Relaxed structures from a DFT study of these cases:
- pseudomorphic Fe on Au(111)
- Fe (Im-3m)

They can include metastable forms and reference structures, such as a clean host or a free molecule. Learned potentials proposed many of the starting structures, and made any amorphous part.

Whole layers (Au8Fe, net moment 3.2 μB), relaxed in r2SCAN+rVV10 with the first 2 atoms held:
9
Lattice="2.8996 0 0 1.4498 2.5112 0 0 0 38.6" pbc="T T F"
Au 1.45 0.837 2
Au 2.9 1.674 4.367
Au 0 0 6.73
Au 1.45 0.837 9.101
Au 2.9 1.674 11.472
Au 1.45 2.51 13.844
Au 1.45 0.836 16.219
Au 2.9 1.673 18.619
Fe 1.45 2.51 20.703

Whole layers (Au8Fe, net moment 3.2 μB), relaxed in r2SCAN+rVV10 with the first 2 atoms held:
9
Lattice="2.8996 0 0 1.4498 2.5112 0 0 0 38.6" pbc="T T F"
Au 1.45 0.837 2
Au 2.9 1.674 4.367
Au 1.45 2.51 6.729
Au 1.449 0.835 9.1
Au 2.899 1.67 11.47
Au 1.449 2.506 13.842
Au 1.449 0.83 16.217
Au 2.899 1.666 18.632
Fe 1.448 0.829 20.725

Whole layers (Au8Fe, net moment 3 μB), relaxed in PBEsol with the first 2 atoms held:
9
Lattice="2.8872 0 0 1.4436 2.5004 0 0 0 38.4352" pbc="T T F"
Au 1.444 0.834 1.992
Au 2.887 1.667 4.349
Au 0 0 6.698
Au 1.444 0.834 9.058
Au 2.887 1.667 11.417
Au 0 0 13.779
Au 1.444 0.833 16.144
Au 2.887 1.667 18.529
Fe 0 0 20.588

Whole layers (Au8Fe, net moment 3 μB), relaxed in rev-vdW-DF2 with the first 2 atoms held:
9
Lattice="2.9225 0 0 1.4612 2.5309 0 0 0 38.9042" pbc="T T F"
Au 1.461 0.844 2.016
Au 2.922 1.687 4.402
Au 0 0 6.782
Au 1.461 0.844 9.17
Au 2.922 1.687 11.559
Au 1.461 2.531 13.95
Au 1.461 0.843 16.344
Au 2.922 1.687 18.761
Fe 1.461 2.531 20.84

Whole layers (Au8Fe, net moment 3.1 μB), relaxed in RPBE with the first 2 atoms held:
9
Lattice="2.9686 0 0 1.4843 2.5709 0 0 0 39.5179" pbc="T T F"
Au 1.484 0.857 2.048
Au 2.969 1.714 4.471
Au 2.969 0.001 6.889
Au 1.484 0.858 9.315
Au 2.969 1.716 11.741
Au 2.969 0.002 14.171
Au 1.484 0.859 16.603
Au 2.969 1.716 19.061
Fe 2.969 0.003 21.169

Whole layers (Au8Fe2, net moment 6.1 μB), relaxed in r2SCAN+rVV10 with the first 2 atoms held:
10
Lattice="2.8996 0 0 1.4498 2.5112 0 0 0 38.6" pbc="T T F"
Au 1.45 0.837 2
Au 2.9 1.674 4.367
Au 0 0 6.73
Au 1.45 0.837 9.107
Au 2.9 1.673 11.481
Au 1.45 2.51 13.856
Au 1.449 0.835 16.233
Au 2.898 1.672 18.637
Fe 4.348 2.508 20.755
Fe 1.448 0.834 22.477

Whole layers (Au8Fe2, net moment 6.1 μB), relaxed in r2SCAN+rVV10 with the first 2 atoms held:
10
Lattice="2.8996 0 0 1.4498 2.5112 0 0 0 38.6" pbc="T T F"
Au 1.45 0.837 2
Au 2.9 1.674 4.367
Au 0 0 6.729
Au 1.45 0.837 9.105
Au 2.899 1.674 11.479
Au 1.45 2.511 13.853
Au 1.45 0.836 16.229
Au 2.899 1.673 18.639
Fe 1.45 2.51 20.784
Fe 2.899 1.673 22.479

Whole layers (Au8Fe2, net moment 5.6 μB), relaxed in PBEsol with the first 2 atoms held:
10
Lattice="2.8872 0 0 1.4436 2.5004 0 0 0 38.4352" pbc="T T F"
Au 1.444 0.834 1.992
Au 2.887 1.667 4.349
Au 0 0 6.699
Au 1.444 0.834 9.062
Au 2.887 1.667 11.423
Au 2.887 0 13.787
Au 1.443 0.833 16.152
Au 2.887 1.667 18.539
Fe 1.443 2.5 20.658
Fe 1.443 0.833 22.299

Whole layers (Au8Fe2, net moment 5.6 μB), relaxed in rev-vdW-DF2 with the first 2 atoms held:
10
Lattice="2.9225 0 0 1.4612 2.5309 0 0 0 38.9042" pbc="T T F"
Au 1.461 0.844 2.016
Au 2.922 1.687 4.402
Au 0 0 6.782
Au 1.461 0.843 9.175
Au 2.922 1.687 11.566
Au 4.383 2.53 13.96
Au 1.46 0.843 16.355
Au 2.922 1.686 18.776
Fe 1.461 2.53 20.913
Fe 1.46 0.843 22.564

Whole layers (Au8Fe2, net moment 5.8 μB), relaxed in RPBE with the first 2 atoms held:
10
Lattice="2.9686 0 0 1.4843 2.5709 0 0 0 39.5179" pbc="T T F"
Au 1.484 0.857 2.048
Au 2.969 1.714 4.471
Au 4.451 2.57 6.888
Au 1.481 0.855 9.322
Au 2.964 1.711 11.752
Au 4.447 2.567 14.185
Au 1.478 0.852 16.618
Au 2.962 1.709 19.086
Fe 4.446 2.566 21.257
Fe 1.477 0.852 22.953

Whole layers (Au8Fe3, net moment 9 μB), relaxed in r2SCAN+rVV10 with the first 2 atoms held:
11
Lattice="2.8996 0 0 1.4498 2.5112 0 0 0 38.6" pbc="T T F"
Au 1.45 0.837 2
Au 2.9 1.674 4.367
Au 0 0 6.73
Au 1.45 0.837 9.101
Au 2.9 1.675 11.472
Au 0.001 0 13.845
Au 1.45 0.838 16.224
Au 2.899 1.675 18.625
Fe 2.898 0 20.718
Fe 1.448 0.837 22.552
Fe 2.898 1.674 24.369

Whole layers (Au8Fe3, net moment 9 μB), relaxed in r2SCAN+rVV10 with the first 2 atoms held:
11
Lattice="2.8996 0 0 1.4498 2.5112 0 0 0 38.6" pbc="T T F"
Au 1.45 0.837 2
Au 2.9 1.674 4.367
Au 0.001 0.001 6.73
Au 1.452 0.839 9.102
Au 2.903 1.677 11.474
Au 0.005 0.004 13.846
Au 1.456 0.842 16.224
Au 2.906 1.679 18.627
Fe 0.006 0.005 20.724
Fe 1.456 0.842 22.543
Fe 0.006 0.004 24.336

Whole layers (Au8Fe3, net moment 8.5 μB), relaxed in PBEsol with the first 2 atoms held:
11
Lattice="2.8872 0 0 1.4436 2.5004 0 0 0 38.4352" pbc="T T F"
Au 1.444 0.834 1.992
Au 2.887 1.667 4.349
Au 0 0 6.699
Au 1.444 0.834 9.06
Au 2.887 1.667 11.422
Au 0 0 13.785
Au 1.444 0.834 16.151
Au 2.887 1.667 18.535
Fe 0 0 20.618
Fe 1.443 0.833 22.43
Fe 2.887 1.667 24.184

Whole layers (Au8Fe3, net moment 8.5 μB), relaxed in rev-vdW-DF2 with the first 2 atoms held:
11
Lattice="2.9225 0 0 1.4612 2.5309 0 0 0 38.9042" pbc="T T F"
Au 1.461 0.844 2.016
Au 2.922 1.687 4.402
Au 2.922 0 6.782
Au 1.461 0.844 9.174
Au 2.922 1.688 11.566
Au 2.921 0 13.958
Au 1.46 0.844 16.354
Au 2.921 1.688 18.769
Fe 2.921 0 20.867
Fe 1.46 0.844 22.685
Fe 2.921 1.688 24.45

Whole layers (Au8Fe3, net moment 8.8 μB), relaxed in RPBE with the first 2 atoms held:
11
Lattice="2.9686 0 0 1.4843 2.5709 0 0 0 39.5179" pbc="T T F"
Au 1.484 0.857 2.048
Au 2.969 1.714 4.471
Au 0 0 6.89
Au 1.484 0.857 9.318
Au 2.968 1.714 11.748
Au 2.968 0 14.178
Au 1.484 0.857 16.613
Au 2.968 1.714 19.073
Fe 2.968 0 21.2
Fe 1.484 0.857 23.066
Fe 2.968 1.714 24.876

Whole layers (Au8Fe, net moment 3.2 μB), relaxed in r2SCAN+rVV10 with the first 2 atoms held:
9
Lattice="2.8996 0 0 1.4498 2.5112 0 0 0 38.6" pbc="T T F"
Au 1.45 0.837 2
Au 2.9 1.674 4.367
Au 2.9 0.001 6.731
Au 1.45 0.839 9.105
Au 2.9 1.677 11.477
Au 2.9 0.003 13.857
Au 1.45 0.84 16.252
Fe 2.9 1.676 18.344
Au 2.9 0.001 20.437

Whole layers (Au8Fe, net moment 3.2 μB), relaxed in r2SCAN+rVV10 with the first 2 atoms held:
9
Lattice="2.8996 0 0 1.4498 2.5112 0 0 0 38.6" pbc="T T F"
Au 1.45 0.837 2
Au 2.9 1.674 4.367
Au 2.9 0.002 6.73
Au 1.449 0.841 9.103
Au 2.898 1.68 11.475
Au 2.898 0.008 13.858
Au 1.45 0.847 16.257
Fe 2.9 1.685 18.353
Au 1.45 0.848 20.448

Whole layers (Au8Fe, net moment 3 μB), relaxed in PBEsol with the first 2 atoms held:
9
Lattice="2.8872 0 0 1.4436 2.5004 0 0 0 38.4352" pbc="T T F"
Au 1.444 0.834 1.992
Au 2.887 1.667 4.349
Au 2.887 0.001 6.7
Au 1.444 0.835 9.062
Au 2.887 1.669 11.422
Au 2.887 0.003 13.793
Au 1.444 0.838 16.174
Fe 2.887 1.672 18.255
Au 2.887 0.005 20.326

Whole layers (Au8Fe, net moment 3 μB), relaxed in rev-vdW-DF2 with the first 2 atoms held:
9
Lattice="2.9225 0 0 1.4612 2.5309 0 0 0 38.9042" pbc="T T F"
Au 1.461 0.844 2.016
Au 2.922 1.687 4.402
Au 1.461 2.528 6.782
Au 1.461 0.838 9.171
Au 2.922 1.68 11.56
Au 1.461 2.523 13.959
Au 1.461 0.835 16.37
Fe 2.922 1.679 18.464
Au 1.461 2.523 20.55

Whole layers (Au8Fe, net moment 3.1 μB), relaxed in RPBE with the first 2 atoms held:
9
Lattice="2.9686 0 0 1.4843 2.5709 0 0 0 39.5179" pbc="T T F"
Au 1.484 0.857 2.048
Au 2.969 1.714 4.471
Au 1.484 2.57 6.89
Au 1.484 0.854 9.319
Au 2.969 1.71 11.748
Au 1.484 2.567 14.188
Au 1.484 0.853 16.643
Fe 2.969 1.71 18.767
Au 1.484 2.567 20.89
